Relaxed structures: amorphous Sb25Ge10Se55Te10

A learned potential made each cell by melting and quenching, and DFT then relaxed it at 0 K.

A cell of the glass, with its volume free (Ge10Sb24Se54Te10), relaxed in r2SCAN+rVV10:
98
Lattice="14.5927 0 0 0 14.5927 0 0 0 14.5927" pbc="T T T"
Sb 13.014 3.176 0.263
Se 6.369 11.876 0.335
Se 0.951 8.799 0.825
Ge 1.682 3.908 0.917
Ge 4.941 2.776 1.136
Se 10.289 11.314 1.389
Se 6.199 0.817 1.503
Te 6.258 5.025 1.482
Sb 7.922 10.185 1.586
Se 14.298 4.935 1.779
Ge 10.575 1.173 1.995
Se 12.898 1.307 2.169
Se 4.723 8.591 2.225
Sb 11.843 9.398 2.24
Se 9.573 3.354 2.254
Sb 1.47 13.637 2.285
Se 10.35 7.367 2.398
Se 3.018 2.776 2.552
Se 13.874 12.304 2.725
Ge 4.74 6.374 3.093
Sb 2.261 8.557 3.059
Se 2.46 5.972 3.545
Se 2.89 11.864 3.576
Se 9.578 0.086 3.882
Te 8.104 7.242 4.121
Ge 8.741 2.284 4.236
Se 0.969 0.684 4.265
Sb 12.35 5.278 4.525
Se 14.053 7.306 4.456
Se 6.411 2.307 4.592
Sb 13.355 13.995 4.732
Se 11.658 10.256 4.772
Sb 8.294 10.014 4.914
Sb 0.916 10.733 4.948
Se 5.645 6.661 5.304
Se 5.796 10.539 5.478
Sb 6.304 13.177 5.532
Se 14.051 3.663 5.71
Ge 12.555 8.373 5.95
Se 3.859 14.114 5.863
Se 9.75 3.305 6.178
Sb 6.265 4.174 6.486
Se 3.745 3.545 6.627
Se 11.232 6.512 6.565
Se 2.422 9.343 6.588
Se 0.112 12.643 6.678
Se 9.191 9.882 7.414
Te 9.401 12.473 7.356
Se 12.346 0.643 7.504
Ge 12.53 11.443 7.518
Te 9.9 1.221 7.678
Se 13.442 9.204 7.963
Sb 13.194 3.318 8.11
Sb 3.721 11.003 8.075
Te 6.849 13.252 8.267
Te 3.739 14.447 8.377
Se 0.854 2.062 8.477
Sb 6.714 8.124 8.566
Se 6.686 2.37 8.949
Sb 4.017 2.616 9.03
Se 5.408 5.889 9.108
Te 0.179 5.829 9.215
Se 9.336 5.14 9.301
Se 4.547 9.081 9.573
Se 1.674 11.223 9.789
Sb 0.054 0.012 9.937
Ge 7.145 4.5 9.9
Se 12.373 12.004 10.053
Sb 9.789 10.072 10.512
Te 12.724 7.197 10.85
Se 7.916 8.215 10.906
Se 1.26 4.376 11
Se 5.072 12.558 11.275
Se 12.982 1.407 11.404
Ge 2.766 12.468 11.491
Se 2.097 0.176 11.568
Se 1.884 8.146 11.693
Se 8.448 11.88 11.759
Sb 9.561 5.604 11.874
Se 7.127 0.65 12.029
Sb 11.326 14.025 11.957
Sb 13.381 10.642 12.075
Se 7.016 4.824 12.254
Se 10.287 3.14 12.436
Se 11.164 9.236 12.595
Ge 1.299 6.087 12.676
Sb 6.522 10.331 12.755
Te 13.357 6.242 13.41
Se 4.265 2.509 13.483
Se 12.974 12.781 13.519
Se 1.901 11.666 13.571
Sb 8.132 2.408 13.691
Sb 5.229 14.587 13.673
Sb 2.93 9.279 13.832
Se 0.73 2.363 13.992
Se 7.887 8.53 14.245
Se 2.92 5.594 14.333
Te 9.635 0.025 14.458

A cell of the glass, with its volume free (Ge10Sb26Se56Te10), relaxed in r2SCAN+rVV10:
102
Lattice="14.7226 0 0 0 14.7226 0 0 0 14.7226" pbc="T T T"
Se 0.038 0.285 0.142
Sb 3.063 4.583 0.202
Se 6.288 8.482 0.409
Sb 12.835 13.436 0.911
Se 10.963 0.742 1.001
Se 0.423 4.064 1.003
Se 3.411 2.013 1.109
Se 0.213 11.118 1.084
Ge 7.515 10.319 1.305
Se 8.844 5.069 1.962
Se 12.163 6.49 1.962
Sb 4.269 8.953 2.078
Sb 1.332 0.99 2.316
Se 5.763 11.676 2.303
Te 4.645 5.962 2.439
Se 2.733 13.497 2.526
Sb 8.049 0.631 2.647
Te 12.552 2.423 2.609
Ge 14.227 5.644 2.627
Se 9.075 9.439 2.855
Se 0.931 7.439 3.228
Ge 14.464 11.079 3.412
Sb 10.919 4.65 3.479
Sb 7.914 7.057 3.456
Se 9.568 13.524 3.811
Se 12.495 9.986 4.036
Se 6.074 0.05 4.231
Sb 5.106 2.465 4.236
Se 14.038 13.298 4.215
Se 14.036 4.035 4.339
Se 8.955 2.386 4.413
Se 3.525 5.182 4.546
Se 5.318 8.77 4.488
Se 1.781 10.426 4.483
Sb 6.522 11.064 4.801
Sb 2.258 12.989 5.031
Te 2.601 1.686 5.284
Ge 9.794 0.442 5.529
Se 9.485 6.655 5.503
Sb 1.022 6.434 5.65
Sb 12.017 12.007 5.652
Se 4.648 12.342 6.157
Se 12.025 0.701 6.335
Sb 5.738 5.596 6.407
Se 13.366 7.455 6.365
Se 5.937 3.026 6.719
Sb 2.798 8.484 6.81
Se 10.226 10.258 7.197
Se 6.966 9.188 7.295
Se 8.653 14.56 7.507
Se 13.607 11.63 7.736
Sb 3.719 0.932 7.753
Sb 13.118 4.226 7.864
Se 3.801 6.282 8.037
Sb 9.151 7.621 8.056
Se 1.368 14.35 8.061
Ge 14.193 7.637 8.531
Te 9.493 2.902 8.611
Sb 10.936 0.491 8.743
Se 7.246 5.668 8.728
Se 1.319 9.104 8.847
Ge 11.899 10.39 8.811
Se 2.626 2.931 9.019
Te 7.214 11.139 8.973
Se 0.343 5.502 9.052
Sb 4.41 11.273 9.181
Ge 0.931 1.386 9.574
Te 11.003 5.05 9.568
Se 13.441 2.288 9.688
Sb 5.816 7.634 9.748
Se 12.395 8.316 9.902
Se 4.498 13.527 10.46
Se 10.892 11.432 10.702
Se 6.03 2.683 11.021
Te 8.354 8.263 11.179
Sb 2.006 13.007 11.319
Se 8.583 14.358 11.487
Te 3.566 9.768 11.602
Se 1.126 0.66 11.811
Se 4.877 6.417 11.809
Sb 1.727 6.497 11.988
Ge 6.355 4.677 12.306
Te 8.751 5.759 12.363
Se 14.495 10.079 12.409
Ge 7.205 1.238 12.514
Se 2.279 3.983 12.456
Se 13.847 6.347 12.594
Ge 12.293 10.988 12.601
Sb 6.863 12.555 12.703
Se 12.323 13.293 13.095
Sb 10.819 1.835 13.324
Sb 13.938 3.894 13.285
Te 4.217 11.087 13.926
Se 2.448 12.976 13.866
Se 5.79 14.621 13.866
Se 8.452 2.669 13.959
Se 11.495 4.191 14.09
Se 11.412 9.579 14.283
Se 2.475 7.201 14.378
Se 8.649 11.773 14.546
Se 5.74 4.284 14.563
Sb 13.908 8.885 14.69

A cell of the glass, with its volume free (Ge10Sb24Se54Te10), relaxed in r2SCAN+rVV10:
98
Lattice="14.5639 0 0 0 14.5639 0 0 0 14.5639" pbc="T T T"
Ge 12.496 1.087 0.088
Te 6.186 6.929 0.086
Ge 13.863 10.01 0.055
Te 8.342 11.662 0.32
Te 2.527 3.953 0.404
Se 12.288 13.336 0.594
Se 12.595 4.988 0.701
Sb 5.308 14.235 0.714
Se 4.198 11.893 0.853
Se 8.957 1.105 1.112
Sb 1.825 1.515 1.742
Ge 13.675 6.842 1.777
Te 8.614 9.757 2.248
Se 11.916 8.352 2.31
Se 12.649 1.615 2.392
Se 13.222 10.297 2.355
Se 4.91 4.876 2.513
Te 9.129 5.029 2.486
Ge 10.496 0.609 2.818
Se 4.088 0.739 2.787
Sb 7.76 2.562 3.061
Te 6.715 6.652 3.14
Se 10.117 12.867 3.246
Se 0.821 6.744 3.383
Te 4.532 8.788 3.394
Sb 6.189 11.066 3.495
Sb 1.993 10.998 3.716
Se 1.259 3.111 3.773
Se 0.53 13.254 3.907
Se 12.4 4.995 4.225
Se 9.762 1.896 4.677
Sb 4.286 3.677 4.768
Se 6.634 14.481 4.752
Se 4.019 12.004 5.144
Se 9.249 7.555 5.381
Sb 10.122 5.086 5.46
Sb 8.791 13.137 5.52
Se 6.842 3.777 5.644
Sb 14.1 6.284 5.691
Se 7.622 10.82 5.7
Se 12.068 11.729 5.732
Se 13.096 1.107 5.816
Se 3.582 5.93 5.824
Sb 1.102 1.557 5.899
Se 1.293 9.734 5.854
Ge 13.756 13.375 5.861
Se 12.92 8.632 5.956
Sb 3.809 9.717 6.542
Sb 7.12 1.442 6.866
Ge 10.927 7.934 6.997
Se 4.73 1.711 7.822
Te 0.651 3.57 7.826
Se 11.443 5.802 7.879
Sb 2.756 13.251 7.903
Se 0.118 13.291 8.061
Sb 3.133 4.964 8.186
Sb 12.335 11.146 8.292
Se 10.157 9.638 8.439
Se 6.236 13.145 8.448
Se 10.851 13.32 8.426
Se 2.053 7.291 8.615
Te 7.305 5.203 8.736
Se 3.267 10.914 8.855
Te 9.512 3.622 9.2
Se 6.246 9.266 9.31
Se 12.223 1.757 9.923
Sb 5.202 0.448 10.108
Sb 7.357 11.49 10.147
Se 2.664 14.367 10.236
Se 8.121 1.806 10.432
Ge 11.561 14.102 10.497
Sb 7.832 7.644 10.597
Se 14.519 9.098 10.968
Se 4.296 3.339 11.194
Sb 1.785 7.27 11.212
Se 13.272 4.927 11.289
Se 13.441 12.954 11.393
Sb 6.85 3.957 11.637
Sb 1.699 10.934 11.613
Ge 12.683 2.748 12.044
Se 5.806 6.662 11.993
Se 5.672 12.33 11.989
Se 3.422 9.059 12.173
Se 9.951 13.485 12.159
Se 8.545 9.398 12.54
Se 9.61 5.639 12.601
Sb 12.18 6.415 13.112
Ge 11.848 12.362 13.06
Se 14.368 1.587 13.281
Se 11.81 10.01 13.359
Se 10.861 2.445 13.545
Ge 4.203 2.656 13.486
Se 3.468 0.384 13.569
Sb 5.899 10.528 13.871
Se 6.469 2.818 14.098
Se 0.858 11.647 14.071
Sb 8.935 7.512 14.382
Se 0.275 7.839 14.462

A cell of the glass, with its volume free (Ge10Sb26Se56Te10), relaxed in r2SCAN+rVV10:
102
Lattice="14.7459 0 0 0 14.7459 0 0 0 14.7459" pbc="T T T"
Se 7.032 7.048 0.144
Se 10.637 14.086 0.202
Se 1.289 4.26 0.356
Sb 8.115 0.449 0.487
Se 6.73 3.159 0.612
Te 14.25 7.522 0.834
Se 9.174 10.44 0.962
Te 14.187 12.891 0.97
Se 5.3 10.284 1.093
Te 1.967 11.802 1.129
Te 10.867 6.251 1.251
Se 0.479 0.961 1.63
Sb 12.136 1.999 1.915
Sb 12.425 9.326 2.004
Se 4.628 8.324 2.25
Se 9.614 2.69 2.486
Se 4.069 4.663 2.541
Ge 5.593 2.853 2.656
Se 13.307 4.162 2.782
Sb 8.784 5.268 2.798
Se 4.497 0.757 2.863
Sb 1.62 9.346 2.917
Sb 0.937 3.121 3.084
Sb 8.805 10.587 3.527
Te 6.231 11.9 3.584
Se 14.054 10.251 3.848
Se 7.979 8.127 3.877
Se 11.897 13.594 4.113
Se 8.679 14.623 4.233
Se 1.25 6.62 4.337
Sb 14.471 13.334 4.526
Se 6.597 3.333 4.744
Sb 5.187 9.141 4.786
Se 10.232 5.345 4.939
Se 14.474 1.323 5.039
Sb 13.442 6.947 5.121
Se 2.757 10.234 5.111
Sb 9.031 2.256 5.297
Sb 4.899 0.788 5.465
Se 4.672 6.547 5.662
Se 10.909 9.272 5.902
Se 2.83 13.795 5.886
Se 3.295 2.762 6.056
Sb 9.081 7.44 6.247
Se 6.357 12.353 6.192
Se 13.071 4.712 6.422
Ge 8.161 13.885 6.408
Ge 11.771 13.808 6.488
Sb 2.179 7.498 6.662
Sb 1.534 1.064 6.958
Se 13.857 12.817 7.064
Se 14.274 8.245 7.203
Te 11.651 1.499 7.395
Se 7.624 1.153 7.507
Se 9.931 12.655 7.47
Se 6.867 9.11 7.577
Se 1.894 5.106 7.724
Se 7.002 5.029 7.766
Ge 5.735 7.11 7.794
Sb 11.772 9.528 8.37
Sb 14.237 5.453 8.594
Se 2.062 10.539 8.742
Te 2.783 12.976 8.909
Se 11.123 7.059 8.991
Se 4.344 0.952 9.241
Se 14.316 2.856 9.29
Sb 4.308 3.566 9.476
Sb 9.865 1.142 9.636
Se 4.203 7.38 9.608
Sb 4.448 10.025 9.656
Se 9.638 10.233 9.896
Se 10.041 3.825 10.001
Ge 7.863 4.748 9.976
Se 6.896 13.126 10.337
Ge 9.79 8.045 10.713
Se 7.7 6.905 10.999
Se 11.921 0.496 11.219
Sb 0.987 6.911 11.237
Se 6.27 3.541 11.258
Ge 0.502 3.345 11.378
Se 14.004 8.823 11.539
Sb 5.352 0.08 11.569
Se 2.768 4.121 11.554
Te 2.958 13.181 11.845
Se 14.076 5.196 12.314
Te 3.444 10.416 12.375
Se 0.326 1.276 12.529
Se 7.257 9.977 12.455
Sb 8.253 12.421 12.467
Se 8.612 1.55 12.917
Se 10.72 7.931 12.894
Ge 10.916 1.014 13.285
Te 2.677 7.546 13.495
Sb 9.205 6.029 13.716
Sb 0.482 9.532 13.768
Se 12.015 2.897 14.225
Se 6.504 13.28 14.203
Se 3.799 1.651 14.418
Ge 1.457 1.993 14.469
Sb 4.088 4.248 14.689
Ge 7.276 9.378 14.731
Se 12.754 10.988 14.687

A cell of the glass, with its volume free (Ge10Sb24Se54Te10), relaxed in r2SCAN+rVV10:
98
Lattice="14.4321 0 0 0 14.4321 0 0 0 14.4321" pbc="T T T"
Te 3.325 13.83 0.266
Se 6.307 1.359 0.403
Ge 1.791 1.513 0.423
Se 2.764 3.633 0.707
Se 0.651 6.916 0.834
Te 3.575 9.998 0.889
Se 6.952 7.723 1.164
Se 11.483 8.297 1.203
Sb 5.565 5.455 1.325
Sb 13.54 11.259 1.526
Ge 0.236 4.572 1.624
Sb 10.414 5.964 1.822
Se 9.579 2.593 2.001
Ge 7.389 11.501 2.052
Se 0.322 1.16 2.286
Se 8.291 13.635 2.541
Se 9.243 10.161 2.711
Se 1.301 11.92 2.782
Se 12.206 13.187 2.759
Se 4.07 7.182 3.224
Se 3.997 2.388 3.29
Sb 7.398 2.345 3.439
Se 12.272 4.949 3.393
Se 5.517 10.836 3.384
Ge 1.68 2.38 3.799
Sb 6.368 8.416 3.961
Se 13.265 9.469 4.042
Sb 10.046 12.308 3.988
Se 1.156 4.684 4.087
Se 7.241 4.868 4.109
Te 1.313 9.724 4.214
Se 5.405 13.853 5.107
Te 9.987 7.495 5.181
Sb 12.709 6.716 5.321
Ge 4.043 1.352 5.432
Se 12.198 1.459 5.375
Sb 3.818 5.934 5.535
Se 8.7 1.452 5.604
Sb 9.476 4.693 5.663
Se 1.717 0.995 5.765
Se 2.233 11.206 6.193
Se 5.157 8.141 6.35
Se 7.928 10.541 6.443
Se 1.719 7.19 6.549
Se 13.365 12.454 6.488
Ge 6.701 0.682 6.692
Sb 13.933 2.981 6.809
Se 5.188 2.485 7.152
Ge 12.398 0.056 7.254
Te 12.011 4.976 7.643
Sb 5.663 11.746 7.563
Sb 11.747 10.846 7.727
Se 7.972 4.959 7.779
Se 13.495 8.931 7.859
Sb 7.422 8.578 7.989
Se 10.208 13.97 8.09
Se 1.935 4.064 8.304
Sb 1.104 10.551 8.505
Te 3.056 13.249 8.487
Sb 3.042 8.333 8.597
Se 7.029 13.759 8.588
Se 13.673 1.32 8.794
Sb 9.261 3.269 9.278
Sb 0.264 5.973 9.328
Se 9.951 8.29 9.514
Se 5.95 10.07 9.589
Se 2.894 2.947 10.152
Se 12.455 11.641 10.153
Ge 10.667 13.22 10.32
Se 6.485 6.457 10.506
Se 7.174 2.375 10.634
Se 2.274 6.957 10.711
Se 8.631 12.032 10.87
Se 13.684 4.299 10.994
Ge 8.825 6.743 11.013
Se 10.127 4.792 11.174
Te 2.445 13.547 11.165
Se 3.006 10.993 11.474
Se 11.19 0.563 11.746
Sb 5.826 4.3 11.838
Sb 10.693 9.561 11.79
Te 13.196 8.157 11.919
Sb 1.492 3.978 12.216
Te 4.803 0.429 12.621
Se 0.442 1.696 12.918
Se 9.092 7.868 13.041
Sb 8.507 13.125 13.244
Te 1.723 9.751 13.304
Sb 5.366 8.56 13.632
Se 7.588 4.814 13.811
Se 4.087 6.28 13.751
Sb 8.509 2.344 14.001
Se 14.094 13.031 14.027
Se 10.577 11.884 14.139
Se 6.686 11.485 14.211
Se 11.813 4.93 14.256
Ge 12.946 7.039 14.254
Sb 11.807 14.172 14.328

A cell of the glass, with its volume free (Ge10Sb26Se56Te10), relaxed in r2SCAN+rVV10:
102
Lattice="14.741 0 0 0 14.741 0 0 0 14.741" pbc="T T T"
Se 0.294 10.003 0.203
Se 13.607 6.753 0.778
Te 7.531 2.206 0.946
Te 7.465 7.279 0.915
Se 11.031 0.242 1.037
Se 2.124 4.502 0.975
Se 0.544 13.702 1.28
Te 14.131 2.415 1.443
Sb 4.476 5.868 1.395
Se 10.627 4.385 1.508
Se 4.239 0.297 2.171
Sb 5.629 12.444 2.252
Sb 8.753 14.272 2.357
Se 11.932 9.714 2.543
Te 7.423 10.045 2.714
Sb 14.416 10.551 2.706
Ge 2.36 13.834 2.849
Sb 12.856 4.596 2.989
Sb 12.697 0.697 3.188
Sb 1.694 2.573 3.298
Se 3.809 7.334 3.416
Te 3.196 11.411 3.422
Te 8.19 1.882 3.695
Se 10.444 12.896 3.887
Se 0.161 8.313 4.048
Se 5.304 3.81 4.085
Ge 8.536 11.634 4.441
Se 11.653 2.652 4.457
Ge 12.595 8.611 4.542
Se 1.246 0.267 4.612
Se 11.075 6.774 4.6
Se 6.674 13.146 4.57
Se 0.647 4.234 4.886
Ge 5.135 6.027 4.919
Se 7.318 7.049 4.985
Sb 6.446 9.401 5.801
Se 4.727 0.319 6.342
Se 8.842 10.294 6.334
Se 0.716 11.971 6.323
Se 8.689 0.497 6.37
Sb 4.131 3.008 6.396
Se 12.259 9.962 6.469
Se 3.062 8.926 6.57
Se 13.127 0.137 6.931
Sb 13.706 2.9 6.94
Se 9.468 4.404 6.865
Sb 3.212 11.538 6.875
Ge 11.038 6.153 6.969
Se 4.379 5.851 7.099
Se 13.311 5.861 7.449
Ge 6.679 0.844 7.52
Sb 14.508 10.001 7.784
Se 1.289 2.22 7.94
Se 6.221 3.154 7.965
Sb 7.741 6.24 7.979
Sb 10.632 1.699 8.099
Se 9.935 7.672 8.419
Se 6.383 9.11 8.526
Sb 0.372 14.556 8.526
Ge 4.004 8.947 8.762
Te 1.67 5.96 8.938
Se 13.208 11.64 9.343
Se 10.728 14.141 9.343
Se 3.008 10.987 9.507
Se 12.819 2.975 9.64
Se 6.763 14.381 9.679
Se 3.442 1.005 9.925
Se 9.014 2.607 10
Se 3.461 7.131 10.247
Te 14.092 6.833 10.337
Se 7.192 5.42 10.442
Se 8.78 11.388 10.463
Ge 8.979 0.336 10.584
Te 13.786 0.978 10.884
Sb 5.583 2.07 10.916
Sb 1.592 2.716 11.234
Sb 13.591 10.7 11.781
Te 11.436 8.78 12.011
Sb 8.614 6.75 12.059
Se 0.536 8.07 12.132
Se 5.988 9.086 12.071
Sb 6.881 11.561 12.194
Sb 3.403 13.907 12.245
Se 3.997 4.006 12.272
Se 0.707 12.861 12.271
Se 10.799 5.171 12.446
Ge 10.186 11.002 12.356
Se 11.941 12.536 12.699
Se 14.276 3.956 12.829
Se 9.046 14.637 12.89
Se 5.619 0.55 13.183
Se 1.931 1.105 13.469
Se 7.187 5.492 13.842
Sb 0.711 5.878 13.901
Se 8.587 11.101 14.125
Sb 9.98 2.158 14.209
Se 3.667 12.099 14.324
Sb 4.07 2.428 14.388
Se 3.589 7.573 14.414
Ge 1.316 12.091 14.429
Sb 5.574 9.199 14.623
Sb 11.089 6.459 14.678
